Relaxed structures from a DFT study of the reaction O-H* + InMe3 → O-InMe2* + CH4 (first ligand exchange) on hydroxylated anatase TiO2(001), with 4.7 terminal OH per nm²

They can include metastable forms and reference structures, such as a clean host or a free molecule. Learned potentials proposed many of the starting structures, and made any amorphous part.

A slab (C3H21InO78Ti36), relaxed in r2SCAN+rVV10 with the first 63 atoms held:
139
Lattice="11.3252 0 0 0 11.3252 0 0 0 27.5" pbc="T T F"
H 8.209 0.358 6
H 1.219 0.565 6.51
H 5.074 3.08 6.616
O 7.602 0.597 6.709
H 11.316 2.146 6.725
O 0.296 0.587 6.818
O 3.492 0.589 6.821
H 3.692 1.567 6.768
H 7.426 2.144 6.76
O 11.254 3.138 6.788
O 4.137 3.077 6.883
O 7.269 3.125 6.881
O 0.017 5.879 7.621
O 3.733 5.895 7.627
O 7.56 5.909 7.598
O 11.28 9.149 7.622
O 3.805 9.166 7.598
O 7.571 9.197 7.658
Ti 11.31 4.165 8.206
Ti 3.755 10.856 8.22
Ti 7.536 10.867 8.233
Ti 3.772 4.221 8.28
Ti 7.527 4.213 8.252
Ti 11.322 10.812 8.269
Ti -0.001 7.499 8.414
Ti 3.772 7.538 8.405
Ti 7.549 7.511 8.417
O 5.666 11.151 8.643
O 1.909 3.917 8.657
O 9.411 4.004 8.693
O 9.453 11.131 8.65
O 5.644 4.198 8.778
O 5.663 7.532 8.775
O 9.434 7.519 8.785
O 1.884 7.566 8.78
O 1.871 10.9 8.752
O 3.765 3.738 10.233
O 7.541 3.722 10.218
O 11.323 3.737 10.187
O 7.551 11.246 10.197
O 11.315 11.25 10.237
O 3.781 11.277 10.204
O 3.774 7.502 10.328
O 7.546 7.479 10.333
O 11.324 7.494 10.337
Ti 1.874 3.714 10.639
Ti 9.431 3.734 10.633
Ti 5.655 11.305 10.639
Ti 9.438 11.298 10.65
Ti 5.659 3.75 10.664
Ti 1.887 7.501 10.727
Ti 5.658 7.518 10.728
Ti 9.437 7.509 10.728
Ti 1.89 11.271 10.658
O 1.876 1.839 11.058
O 5.665 1.846 11.059
O 9.434 1.844 11.06
O 1.883 5.615 11.093
O 5.657 5.631 11.125
O 9.435 5.617 11.103
O 1.894 9.389 11.119
O 5.66 9.404 11.093
O 9.427 9.398 11.096
O 5.655 11.296 12.63
O 9.429 11.287 12.627
O 1.883 3.719 12.671
O 5.661 3.725 12.689
O 9.429 3.721 12.682
O 1.88 7.509 12.677
O 5.656 7.519 12.692
O 9.436 7.507 12.687
O 1.886 11.291 12.652
Ti 1.877 9.411 13.038
Ti 5.657 9.417 13.029
Ti 9.43 9.41 13.029
Ti 1.881 1.858 13.096
Ti 5.667 1.852 13.101
Ti 9.427 1.854 13.086
Ti 1.879 5.607 13.103
Ti 5.663 5.602 13.121
Ti 9.439 5.596 13.127
O 3.766 9.399 13.429
O 7.543 9.385 13.423
O 11.317 9.385 13.431
O 3.77 1.814 13.542
O 7.547 1.806 13.515
O 11.32 1.805 13.515
O 0.001 5.592 13.545
O 3.774 5.613 13.529
O 7.542 5.61 13.568
O 9.429 1.625 15.04
O 1.899 5.989 15.014
O 5.655 9.448 14.975
O 1.88 9.451 14.992
O 9.425 9.452 14.98
O 1.865 1.719 15.081
O 5.68 1.675 15.064
O 5.632 5.841 15.089
O 9.448 5.873 15.063
Ti 3.766 9.438 15.339
Ti 7.541 9.387 15.343
Ti 11.315 9.415 15.351
Ti 0.003 1.429 15.49
Ti 7.559 1.396 15.511
Ti 3.781 1.453 15.51
Ti 7.553 6.047 15.542
Ti 0.009 6.094 15.524
Ti 3.774 6.114 15.484
O 3.781 7.792 16.112
O 7.535 7.771 16.127
O 11.309 7.801 16.144
O 3.785 11.101 16.103
O 7.519 11.064 16.123
O 11.306 11.092 16.106
O 3.572 5.005 16.944
O 7.568 4.992 16.936
O 0.177 5.057 16.935
O 7.683 2.414 17.042
O 3.799 2.472 16.996
O 11.146 2.519 16.973
H 3.775 3.479 17.001
H 7.622 4.003 17.042
H 0.085 4.065 17.006
H 10.311 2.426 17.455
H 2.762 5.119 17.466
H 7.202 2.104 17.835
H 1.671 0.056 18.127
H 6.03 0.865 18.64
H 2.971 10.396 18.822
C 2.335 11.268 18.985
In 3.518 1.747 19.249
H 6.116 2.572 19.248
H 1.722 3.836 19.2
C 5.7 1.573 19.409
C 2.592 3.632 19.83
H 3.3 4.459 19.752
H 1.716 11.086 19.865
H 6.058 1.209 20.372
H 2.24 3.591 20.862

A slab (C3H21InO78Ti36), relaxed in r2SCAN+rVV10 with the first 63 atoms held:
139
Lattice="11.3252 0 0 0 11.3252 0 0 0 27.5" pbc="T T F"
H 8.209 0.358 6
H 1.219 0.565 6.51
H 5.074 3.08 6.616
O 7.602 0.597 6.709
H 11.316 2.146 6.725
O 0.296 0.587 6.818
O 3.492 0.589 6.821
H 3.692 1.567 6.768
H 7.426 2.144 6.76
O 11.254 3.138 6.788
O 4.137 3.077 6.883
O 7.269 3.125 6.881
O 0.017 5.879 7.621
O 3.733 5.895 7.627
O 7.56 5.909 7.598
O 11.28 9.149 7.622
O 3.805 9.166 7.598
O 7.571 9.197 7.658
Ti 11.31 4.165 8.206
Ti 3.755 10.856 8.22
Ti 7.536 10.867 8.233
Ti 3.772 4.221 8.28
Ti 7.527 4.213 8.252
Ti 11.322 10.812 8.269
Ti -0.001 7.499 8.414
Ti 3.772 7.538 8.405
Ti 7.549 7.511 8.417
O 5.666 11.151 8.643
O 1.909 3.917 8.657
O 9.411 4.004 8.693
O 9.453 11.131 8.65
O 5.644 4.198 8.778
O 5.663 7.532 8.775
O 9.434 7.519 8.785
O 1.884 7.566 8.78
O 1.871 10.9 8.752
O 3.765 3.738 10.233
O 7.541 3.722 10.218
O 11.323 3.737 10.187
O 7.551 11.246 10.197
O 11.315 11.25 10.237
O 3.781 11.277 10.204
O 3.774 7.502 10.328
O 7.546 7.479 10.333
O 11.324 7.494 10.337
Ti 1.874 3.714 10.639
Ti 9.431 3.734 10.633
Ti 5.655 11.305 10.639
Ti 9.438 11.298 10.65
Ti 5.659 3.75 10.664
Ti 1.887 7.501 10.727
Ti 5.658 7.518 10.728
Ti 9.437 7.509 10.728
Ti 1.89 11.271 10.658
O 1.876 1.839 11.058
O 5.665 1.846 11.059
O 9.434 1.844 11.06
O 1.883 5.615 11.093
O 5.657 5.631 11.125
O 9.435 5.617 11.103
O 1.894 9.389 11.119
O 5.66 9.404 11.093
O 9.427 9.398 11.096
O 1.885 11.292 12.65
O 5.651 11.29 12.613
O 9.434 11.294 12.635
O 1.87 3.718 12.67
O 5.662 3.723 12.694
O 9.442 3.724 12.68
O 1.895 7.506 12.69
O 5.656 7.521 12.693
O 9.427 7.514 12.68
Ti 1.886 9.408 13.038
Ti 5.656 9.413 13.03
Ti 9.425 9.414 13.027
Ti 1.885 1.85 13.103
Ti 5.654 1.837 13.088
Ti 9.43 1.864 13.093
Ti 1.893 5.594 13.11
Ti 5.665 5.596 13.124
Ti 9.429 5.604 13.116
O 3.77 9.425 13.435
O 7.543 9.409 13.427
O 11.319 9.395 13.425
O 3.763 1.839 13.534
O 7.553 1.815 13.51
O 11.313 1.806 13.544
O 0.004 5.617 13.537
O 3.776 5.613 13.543
O 7.547 5.606 13.555
O 5.671 1.495 14.999
O 9.448 5.92 15.038
O 5.654 9.446 14.984
O 9.434 9.414 14.978
O 1.878 9.452 14.989
O 1.875 1.673 15.074
O 9.416 1.698 15.089
O 5.65 5.849 15.08
O 1.895 5.865 15.054
Ti 11.315 9.415 15.335
Ti 3.77 9.44 15.353
Ti 7.543 9.4 15.351
Ti 0.002 1.429 15.511
Ti 3.781 1.425 15.519
Ti 7.548 1.391 15.481
Ti 0.002 6.093 15.492
Ti 3.781 6.091 15.517
Ti 7.556 6.07 15.541
O 0.027 7.78 16.112
O 3.751 7.768 16.11
O 7.528 7.781 16.138
O 7.576 11.057 16.13
O 11.288 11.091 16.108
O 3.749 11.059 16.161
O 3.971 2.497 16.904
O 7.285 2.497 16.935
O 11.321 2.519 16.997
H 3.876 3.491 17.005
H 0.028 4.049 16.968
H 7.579 4.056 17.027
O 3.75 5.04 17.016
O 7.632 5.049 16.962
O 11.318 5.057 16.962
H 6.389 2.452 17.307
H 10.821 2.32 17.801
H 3.293 5.341 17.823
H 9.076 7.359 18.259
H 2.201 6.572 18.732
H 10.449 8.332 18.829
H 9.378 3.459 18.92
C 9.813 7.474 19.054
In 10.996 5.668 19.234
H 2.292 4.858 19.306
C 1.844 5.843 19.468
C 10.102 3.726 19.696
H 10.865 2.947 19.789
H 9.277 7.674 19.983
H 2.162 6.192 20.451
H 9.555 3.753 20.64

A slab (C3H21InO78Ti36), relaxed in r2SCAN+rVV10 with the first 63 atoms held:
139
Lattice="11.3252 0 0 0 11.3252 0 0 0 27.5" pbc="T T F"
H 8.209 0.358 6
H 1.219 0.565 6.51
H 5.074 3.08 6.616
O 7.602 0.597 6.709
H 11.316 2.146 6.725
O 0.296 0.587 6.818
O 3.492 0.589 6.821
H 3.692 1.567 6.768
H 7.426 2.144 6.76
O 11.254 3.138 6.788
O 4.137 3.077 6.883
O 7.269 3.125 6.881
O 0.017 5.879 7.621
O 3.733 5.895 7.627
O 7.56 5.909 7.598
O 11.28 9.149 7.622
O 3.805 9.166 7.598
O 7.571 9.197 7.658
Ti 11.31 4.165 8.206
Ti 3.755 10.856 8.22
Ti 7.536 10.867 8.233
Ti 3.772 4.221 8.28
Ti 7.527 4.213 8.252
Ti 11.322 10.812 8.269
Ti -0.001 7.499 8.414
Ti 3.772 7.538 8.405
Ti 7.549 7.511 8.417
O 5.666 11.151 8.643
O 1.909 3.917 8.657
O 9.411 4.004 8.693
O 9.453 11.131 8.65
O 5.644 4.198 8.778
O 5.663 7.532 8.775
O 9.434 7.519 8.785
O 1.884 7.566 8.78
O 1.871 10.9 8.752
O 3.765 3.738 10.233
O 7.541 3.722 10.218
O 11.323 3.737 10.187
O 7.551 11.246 10.197
O 11.315 11.25 10.237
O 3.781 11.277 10.204
O 3.774 7.502 10.328
O 7.546 7.479 10.333
O 11.324 7.494 10.337
Ti 1.874 3.714 10.639
Ti 9.431 3.734 10.633
Ti 5.655 11.305 10.639
Ti 9.438 11.298 10.65
Ti 5.659 3.75 10.664
Ti 1.887 7.501 10.727
Ti 5.658 7.518 10.728
Ti 9.437 7.509 10.728
Ti 1.89 11.271 10.658
O 1.876 1.839 11.058
O 5.665 1.846 11.059
O 9.434 1.844 11.06
O 1.883 5.615 11.093
O 5.657 5.631 11.125
O 9.435 5.617 11.103
O 1.894 9.389 11.119
O 5.66 9.404 11.093
O 9.427 9.398 11.096
O 1.871 11.285 12.645
O 5.664 11.295 12.627
O 9.434 11.292 12.637
O 1.88 3.716 12.674
O 5.662 3.724 12.692
O 9.426 3.724 12.679
O 1.887 7.505 12.685
O 5.653 7.523 12.69
O 9.43 7.51 12.682
Ti 1.877 9.405 13.037
Ti 5.66 9.417 13.027
Ti 9.429 9.414 13.027
Ti 1.871 1.845 13.098
Ti 5.669 1.85 13.099
Ti 9.431 1.866 13.094
Ti 1.879 5.595 13.108
Ti 5.664 5.602 13.118
Ti 9.432 5.603 13.123
O 3.768 9.416 13.43
O 7.544 9.387 13.426
O 11.317 9.366 13.43
O 3.771 1.815 13.529
O 7.553 1.808 13.532
O 11.31 1.818 13.53
O -0.001 5.592 13.549
O 3.772 5.614 13.531
O 7.54 5.606 13.56
O 1.873 1.621 15.045
O 1.9 5.922 15.04
O 9.438 5.917 15.046
O 9.429 9.446 14.981
O 1.881 9.463 14.992
O 5.655 9.46 14.98
O 5.666 1.645 15.052
O 9.432 1.709 15.082
O 5.638 5.881 15.07
Ti 3.769 9.448 15.339
Ti 7.544 9.402 15.345
Ti 11.316 9.393 15.345
Ti 3.771 1.435 15.489
Ti 7.552 1.42 15.527
Ti 11.309 1.416 15.519
Ti 3.776 6.122 15.483
Ti 7.551 6.07 15.536
Ti 11.323 6.067 15.522
O 0.005 7.784 16.14
O 3.761 7.797 16.108
O 7.531 7.793 16.139
O 3.781 11.093 16.137
O 7.541 11.082 16.124
O 11.303 11.08 16.105
O 3.752 2.507 16.946
H 3.795 3.517 16.926
O 0.044 5.005 16.914
O 7.565 5.017 16.926
O 7.506 2.45 17.043
O 3.726 5.034 16.968
O 0.067 2.43 17.054
H 0.028 4.018 17.054
H 7.567 4.027 17.051
H 3.088 5.201 17.678
H 0.506 2.036 17.822
H 7.056 2.117 17.837
H 1.763 0.096 17.962
H 5.777 0.854 18.694
C 1.893 0.391 19.005
H 1.804 4.296 19.022
In 3.359 1.999 19.204
H 0.915 0.642 19.426
H 6.041 2.47 19.447
C 5.471 1.538 19.492
H 2.254 10.835 19.54
C 2.592 3.981 19.715
H 3.389 4.727 19.73
H 5.697 1.056 20.444
H 2.141 3.968 20.709

A slab (C3H21InO78Ti36), relaxed in r2SCAN+rVV10 with the first 63 atoms held:
139
Lattice="11.3252 0 0 0 11.3252 0 0 0 27.5" pbc="T T F"
H 8.209 0.358 6
H 1.219 0.565 6.51
H 5.074 3.08 6.616
O 7.602 0.597 6.709
H 11.316 2.146 6.725
O 0.296 0.587 6.818
O 3.492 0.589 6.821
H 3.692 1.567 6.768
H 7.426 2.144 6.76
O 11.254 3.138 6.788
O 4.137 3.077 6.883
O 7.269 3.125 6.881
O 0.017 5.879 7.621
O 3.733 5.895 7.627
O 7.56 5.909 7.598
O 11.28 9.149 7.622
O 3.805 9.166 7.598
O 7.571 9.197 7.658
Ti 11.31 4.165 8.206
Ti 3.755 10.856 8.22
Ti 7.536 10.867 8.233
Ti 3.772 4.221 8.28
Ti 7.527 4.213 8.252
Ti 11.322 10.812 8.269
Ti -0.001 7.499 8.414
Ti 3.772 7.538 8.405
Ti 7.549 7.511 8.417
O 9.453 11.131 8.65
O 5.666 11.151 8.643
O 1.91 3.917 8.657
O 9.411 4.004 8.693
O 5.644 4.198 8.778
O 5.663 7.532 8.775
O 9.434 7.519 8.785
O 1.884 7.566 8.78
O 1.871 10.9 8.752
O 3.765 3.738 10.233
O 7.541 3.722 10.218
O 11.323 3.737 10.187
O 7.551 11.246 10.197
O 11.315 11.25 10.237
O 3.781 11.277 10.204
O 3.774 7.502 10.328
O 7.546 7.479 10.333
O 11.324 7.494 10.337
Ti 1.874 3.714 10.639
Ti 9.431 3.734 10.633
Ti 5.655 11.305 10.639
Ti 9.438 11.298 10.65
Ti 5.659 3.75 10.664
Ti 1.887 7.501 10.727
Ti 5.658 7.518 10.728
Ti 9.437 7.51 10.728
Ti 1.89 11.271 10.658
O 1.876 1.839 11.058
O 5.665 1.846 11.06
O 9.434 1.844 11.06
O 1.883 5.615 11.093
O 5.657 5.632 11.125
O 9.435 5.617 11.103
O 1.894 9.389 11.119
O 5.66 9.404 11.093
O 9.427 9.398 11.096
O 1.871 11.285 12.645
O 5.664 11.294 12.627
O 9.434 11.291 12.637
O 1.881 3.716 12.673
O 5.662 3.724 12.692
O 9.426 3.724 12.678
O 1.888 7.504 12.685
O 5.653 7.523 12.69
O 9.431 7.51 12.682
Ti 1.876 9.405 13.037
Ti 5.659 9.416 13.028
Ti 9.429 9.415 13.028
Ti 1.87 1.845 13.099
Ti 5.667 1.849 13.1
Ti 9.429 1.867 13.095
Ti 1.88 5.594 13.109
Ti 5.666 5.601 13.119
Ti 9.434 5.604 13.122
O 3.768 9.415 13.431
O 7.543 9.385 13.427
O 11.317 9.368 13.431
O 3.771 1.815 13.528
O 7.552 1.807 13.532
O 11.31 1.818 13.529
O 0 5.593 13.549
O 3.773 5.612 13.534
O 7.542 5.606 13.558
O 1.872 1.621 15.044
O 1.899 5.92 15.042
O 9.439 5.922 15.044
O 9.429 9.447 14.982
O 1.881 9.463 14.993
O 5.655 9.459 14.981
O 5.665 1.643 15.052
O 9.431 1.711 15.082
O 5.64 5.887 15.068
Ti 3.769 9.447 15.341
Ti 7.543 9.402 15.346
Ti 11.316 9.395 15.346
Ti 3.769 1.433 15.49
Ti 7.551 1.42 15.527
Ti 11.308 1.419 15.518
Ti 3.776 6.121 15.484
Ti 7.552 6.071 15.535
Ti 11.323 6.069 15.525
O 0.004 7.786 16.141
O 3.761 7.793 16.109
O 7.532 7.794 16.139
O 3.78 11.091 16.138
O 7.541 11.083 16.123
O 11.301 11.082 16.104
O 3.749 2.506 16.946
H 3.792 3.517 16.926
O 0.04 5.009 16.917
O 7.568 5.014 16.921
O 7.503 2.448 17.045
O 3.74 5.029 16.966
O 0.067 2.436 17.051
H 0.027 4.022 17.055
H 7.563 4.025 17.052
H 3.151 5.216 17.711
H 0.504 2.04 17.821
H 7.065 2.106 17.841
H 1.755 0.11 17.967
H 5.77 0.814 18.647
C 1.868 0.424 19.007
H 1.855 4.316 19.063
In 3.377 1.993 19.205
H 0.889 0.712 19.4
C 5.477 1.468 19.474
H 6.076 2.383 19.48
H 2.188 10.87 19.57
C 2.653 3.987 19.739
H 3.458 4.725 19.746
H 5.682 0.932 20.402
H 2.22 3.974 20.741

A slab (H12O78Ti36), relaxed in r2SCAN+rVV10 with the first 63 atoms held:
126
Lattice="11.3252 0 0 0 11.3252 0 0 0 27.5" pbc="T T F"
H 8.209 0.358 6
H 1.219 0.565 6.51
H 5.074 3.08 6.616
O 7.602 0.597 6.709
H 11.316 2.146 6.725
O 0.296 0.587 6.818
O 3.492 0.589 6.821
H 3.692 1.567 6.768
H 7.426 2.144 6.76
O 11.254 3.138 6.788
O 4.137 3.077 6.883
O 7.269 3.125 6.881
O 0.017 5.879 7.621
O 3.733 5.895 7.627
O 7.56 5.909 7.598
O 11.28 9.149 7.622
O 3.805 9.166 7.598
O 7.571 9.197 7.658
Ti 11.31 4.165 8.206
Ti 3.755 10.856 8.22
Ti 7.536 10.867 8.233
Ti 3.772 4.221 8.28
Ti 7.527 4.213 8.252
Ti 11.322 10.812 8.269
Ti -0.001 7.499 8.414
Ti 3.772 7.538 8.405
Ti 7.549 7.511 8.417
O 9.453 11.131 8.65
O 5.666 11.151 8.643
O 1.91 3.917 8.657
O 9.411 4.004 8.693
O 5.644 4.198 8.778
O 5.663 7.532 8.775
O 9.434 7.519 8.785
O 1.884 7.566 8.78
O 1.871 10.9 8.752
O 3.765 3.738 10.233
O 7.541 3.722 10.218
O 11.323 3.737 10.187
O 7.551 11.246 10.197
O 11.315 11.25 10.237
O 3.781 11.277 10.204
O 3.774 7.502 10.328
O 7.546 7.479 10.333
O 11.324 7.494 10.337
Ti 1.874 3.714 10.639
Ti 9.431 3.734 10.633
Ti 5.655 11.305 10.639
Ti 9.438 11.298 10.65
Ti 5.659 3.75 10.664
Ti 1.887 7.501 10.727
Ti 5.658 7.518 10.728
Ti 9.437 7.51 10.728
Ti 1.89 11.271 10.658
O 1.876 1.839 11.058
O 5.665 1.846 11.06
O 9.434 1.844 11.06
O 1.883 5.615 11.093
O 5.657 5.632 11.125
O 9.435 5.617 11.103
O 1.894 9.389 11.119
O 5.66 9.404 11.093
O 9.427 9.398 11.096
O 1.886 11.291 12.646
O 5.655 11.286 12.603
O 9.433 11.3 12.639
O 1.876 3.723 12.671
O 5.655 3.73 12.693
O 9.438 3.732 12.682
O 1.89 7.501 12.695
O 5.655 7.516 12.699
O 9.423 7.519 12.673
Ti 1.88 9.406 13.04
Ti 5.658 9.41 13.03
Ti 9.429 9.421 13.029
Ti 1.885 1.841 13.111
Ti 5.658 1.829 13.078
Ti 9.442 1.868 13.105
Ti 1.878 5.586 13.107
Ti 5.662 5.59 13.127
Ti 9.426 5.612 13.103
O 3.771 9.443 13.432
O 7.542 9.428 13.429
O 11.318 9.428 13.422
O 7.551 1.837 13.508
O 3.775 1.857 13.522
O 0.001 5.638 13.522
O 11.317 1.837 13.555
O 3.765 5.642 13.565
O 7.536 5.619 13.562
O 5.671 1.389 14.962
O 1.906 1.586 15.047
O 9.447 5.975 15.015
O 1.881 9.4 14.985
O 5.655 9.401 14.985
O 9.432 9.369 14.976
O 9.406 1.673 15.083
O 1.863 5.77 15.109
O 5.651 5.754 15.126
Ti 3.769 9.407 15.345
Ti 11.316 9.42 15.345
Ti 7.545 9.386 15.352
Ti 0.006 1.426 15.539
Ti 3.789 1.378 15.492
Ti 7.544 1.372 15.466
Ti 3.779 6.043 15.525
Ti 7.562 6.055 15.546
Ti 11.32 6.096 15.49
O 3.748 7.717 16.094
O 0.024 7.763 16.125
O 7.519 7.752 16.148
O 7.585 11.029 16.133
O 11.3 11.043 16.138
O 3.753 11.013 16.159
O 0.065 2.466 16.946
O 4.049 2.472 16.858
O 7.173 2.527 16.851
H 0.007 3.458 17.021
H 3.886 3.451 16.988
H 7.624 4.039 17.003
O 7.816 5.019 16.964
O 11.046 5.015 16.963
H 6.234 2.529 17.111
O 3.701 4.994 17.054
H 10.131 5.049 17.291
H 3.062 5.218 17.74

A slab (C2H17InO78Ti36), relaxed in r2SCAN+rVV10 with the first 63 atoms held:
134
Lattice="11.3252 0 0 0 11.3252 0 0 0 27.5" pbc="T T F"
H 8.209 0.358 6
H 1.219 0.565 6.51
H 5.074 3.08 6.616
O 7.602 0.597 6.709
H 11.316 2.146 6.725
O 0.296 0.587 6.818
O 3.492 0.589 6.821
H 3.692 1.567 6.768
H 7.426 2.144 6.76
O 11.254 3.138 6.788
O 4.137 3.077 6.883
O 7.269 3.125 6.881
O 0.017 5.879 7.621
O 3.733 5.895 7.627
O 7.56 5.909 7.598
O 11.28 9.149 7.622
O 3.805 9.166 7.598
O 7.571 9.197 7.658
Ti 11.31 4.165 8.206
Ti 3.755 10.856 8.22
Ti 7.536 10.867 8.233
Ti 3.772 4.221 8.28
Ti 7.527 4.213 8.252
Ti 11.322 10.812 8.269
Ti -0.001 7.499 8.414
Ti 3.772 7.538 8.405
Ti 7.549 7.511 8.417
O 5.666 11.151 8.643
O 1.909 3.917 8.657
O 9.411 4.004 8.693
O 9.453 11.131 8.65
O 5.644 4.198 8.778
O 5.663 7.532 8.775
O 9.434 7.519 8.785
O 1.884 7.566 8.78
O 1.871 10.9 8.752
O 3.765 3.738 10.233
O 7.541 3.722 10.218
O 11.323 3.737 10.187
O 7.551 11.246 10.197
O 11.315 11.25 10.237
O 3.781 11.277 10.204
O 3.774 7.502 10.328
O 7.546 7.479 10.333
O 11.324 7.494 10.337
Ti 1.874 3.714 10.639
Ti 9.431 3.734 10.633
Ti 5.655 11.305 10.639
Ti 9.438 11.298 10.65
Ti 5.659 3.75 10.664
Ti 1.887 7.501 10.727
Ti 5.658 7.518 10.728
Ti 9.437 7.509 10.728
Ti 1.89 11.271 10.658
O 1.876 1.839 11.058
O 5.665 1.846 11.059
O 9.434 1.844 11.06
O 1.883 5.615 11.093
O 5.657 5.631 11.125
O 9.435 5.617 11.103
O 1.894 9.389 11.119
O 5.66 9.404 11.093
O 9.427 9.398 11.096
O 5.636 11.289 12.61
O 9.425 11.292 12.63
O 1.853 3.718 12.669
O 5.674 3.721 12.695
O 9.441 3.72 12.679
O 1.904 7.511 12.674
O 5.645 7.518 12.695
O 9.438 7.508 12.691
O 1.897 11.295 12.655
Ti 1.9 9.414 13.04
Ti 5.648 9.411 13.031
Ti 9.426 9.41 13.025
Ti 5.641 1.838 13.08
Ti 1.882 1.865 13.095
Ti 9.411 1.858 13.083
Ti 1.913 5.614 13.108
Ti 5.658 5.597 13.139
Ti 9.438 5.595 13.123
O 0 9.4 13.418
O 3.77 9.406 13.444
O 7.541 9.395 13.418
O 3.751 1.843 13.539
O 7.542 1.8 13.492
O 11.309 1.78 13.529
O 0.004 5.611 13.544
O 3.777 5.561 13.546
O 7.56 5.616 13.57
O 5.665 1.49 14.992
O 1.886 6.046 15.004
O 1.877 9.442 14.996
O 5.662 9.49 14.982
O 9.434 9.458 14.966
O 9.4 1.696 15.071
O 1.858 1.759 15.104
O 9.471 5.832 15.084
O 5.663 5.873 15.085
Ti 7.542 9.409 15.339
Ti 11.319 9.437 15.32
Ti 3.776 9.452 15.377
Ti 7.534 1.385 15.465
Ti -0.001 1.452 15.475
Ti 3.778 1.458 15.525
Ti 0.014 6.114 15.486
Ti 7.559 6.07 15.549
Ti 3.778 6.114 15.552
O 7.564 7.789 16.127
O 11.285 7.795 16.104
O 7.582 11.061 16.137
O 11.302 11.113 16.087
O 3.806 7.838 16.17
O 3.728 11.101 16.169
O 7.277 2.501 16.918
O 4.024 2.569 16.88
H 3.87 3.566 16.925
O 3.554 5.083 16.931
O 11.142 2.582 16.953
H 0.085 4.085 16.974
H 7.546 4.071 17.026
O 0.283 5.076 16.99
O 7.597 5.063 16.99
H 6.359 2.485 17.239
H 10.33 2.465 17.461
H 1.946 7.978 17.913
In 2.008 5.339 18.472
H 1.803 2.655 18.667
C 1.866 7.437 18.852
H 0.905 7.658 19.318
C 2.036 3.417 19.408
H 2.668 7.754 19.517
H 3.032 3.227 19.807
H 1.311 3.373 20.221

A slab (C2H17InO78Ti36), relaxed in r2SCAN+rVV10 with the first 63 atoms held:
134
Lattice="11.3252 0 0 0 11.3252 0 0 0 27.5" pbc="T T F"
H 8.209 0.358 6
H 1.219 0.565 6.51
H 5.074 3.08 6.616
O 7.602 0.597 6.709
H 11.316 2.146 6.725
O 0.296 0.587 6.818
O 3.492 0.589 6.821
H 3.692 1.567 6.768
H 7.426 2.144 6.76
O 11.254 3.138 6.788
O 4.137 3.077 6.883
O 7.269 3.125 6.881
O 0.017 5.879 7.621
O 3.733 5.895 7.627
O 7.56 5.909 7.598
O 11.28 9.149 7.622
O 3.805 9.166 7.598
O 7.571 9.197 7.658
Ti 11.31 4.165 8.206
Ti 3.755 10.856 8.22
Ti 7.536 10.867 8.233
Ti 3.772 4.221 8.28
Ti 7.527 4.213 8.252
Ti 11.322 10.812 8.269
Ti -0.001 7.499 8.414
Ti 3.772 7.538 8.405
Ti 7.549 7.511 8.417
O 5.666 11.151 8.643
O 1.909 3.917 8.657
O 9.411 4.004 8.693
O 9.453 11.131 8.65
O 5.644 4.198 8.778
O 5.663 7.532 8.775
O 9.434 7.519 8.785
O 1.884 7.566 8.78
O 1.871 10.9 8.752
O 3.765 3.738 10.233
O 7.541 3.722 10.218
O 11.323 3.737 10.187
O 7.551 11.246 10.197
O 11.315 11.25 10.237
O 3.781 11.277 10.204
O 3.774 7.502 10.328
O 7.546 7.479 10.333
O 11.324 7.494 10.337
Ti 1.874 3.714 10.639
Ti 9.431 3.734 10.633
Ti 5.655 11.305 10.639
Ti 9.438 11.298 10.65
Ti 5.659 3.75 10.664
Ti 1.887 7.501 10.727
Ti 5.658 7.518 10.728
Ti 9.437 7.509 10.728
Ti 1.89 11.271 10.658
O 1.876 1.839 11.058
O 5.665 1.846 11.059
O 9.434 1.844 11.06
O 1.883 5.615 11.093
O 5.657 5.631 11.125
O 9.435 5.617 11.103
O 1.894 9.389 11.119
O 5.66 9.404 11.093
O 9.427 9.398 11.096
O 5.654 11.29 12.616
O 9.418 11.291 12.63
O 1.878 3.722 12.669
O 5.649 3.723 12.693
O 9.441 3.721 12.683
O 1.873 7.514 12.662
O 5.668 7.515 12.698
O 9.434 7.507 12.688
O 1.893 11.294 12.66
Ti 1.878 9.416 13.037
Ti 5.668 9.41 13.032
Ti 9.422 9.409 13.032
Ti 5.673 1.832 13.098
Ti 1.877 1.868 13.097
Ti 9.406 1.85 13.102
Ti 1.877 5.62 13.086
Ti 5.672 5.588 13.121
Ti 9.441 5.591 13.123
O 3.771 9.388 13.428
O 7.544 9.406 13.433
O 11.318 9.4 13.426
O 0.001 1.795 13.534
O 3.753 1.822 13.546
O 7.541 1.854 13.516
O 0.003 5.591 13.535
O 3.775 5.619 13.521
O 7.546 5.612 13.573
O 5.65 1.485 15.012
O 1.895 6.091 14.966
O 1.882 9.391 14.988
O 9.433 9.419 14.979
O 5.655 9.464 14.983
O 9.428 1.601 15.052
O 1.874 1.778 15.125
O 5.628 5.78 15.11
O 9.467 5.858 15.069
Ti 3.77 9.404 15.335
Ti 11.314 9.403 15.345
Ti 7.545 9.389 15.37
Ti 3.772 1.42 15.497
Ti 7.539 1.375 15.55
Ti 11.321 1.426 15.491
Ti 7.562 6.034 15.547
Ti 0.021 6.098 15.505
Ti 3.767 6.09 15.458
O 7.527 7.747 16.141
O 3.82 7.766 16.118
O 0.016 11.08 16.1
O 3.708 11.076 16.105
O 11.298 7.789 16.157
O 7.571 11.002 16.193
O 3.354 4.903 16.821
O 7.396 2.406 16.946
O 0.342 5.015 16.88
O 7.62 4.955 16.926
O 4.06 2.465 16.997
O 11.097 2.527 16.973
H 3.8 3.442 16.972
H 0.127 4.04 16.966
H 7.574 3.952 16.951
H 2.401 4.92 17.042
H 10.217 2.495 17.373
H 5.371 10.918 17.998
In 5.791 2.217 18.47
H 5.381 4.876 18.617
C 5.755 0.118 18.869
H 6.767 11.096 19.073
C 5.722 4.158 19.359
H 6.716 4.448 19.696
H 5.12 11.232 19.729
H 5.037 4.157 20.207
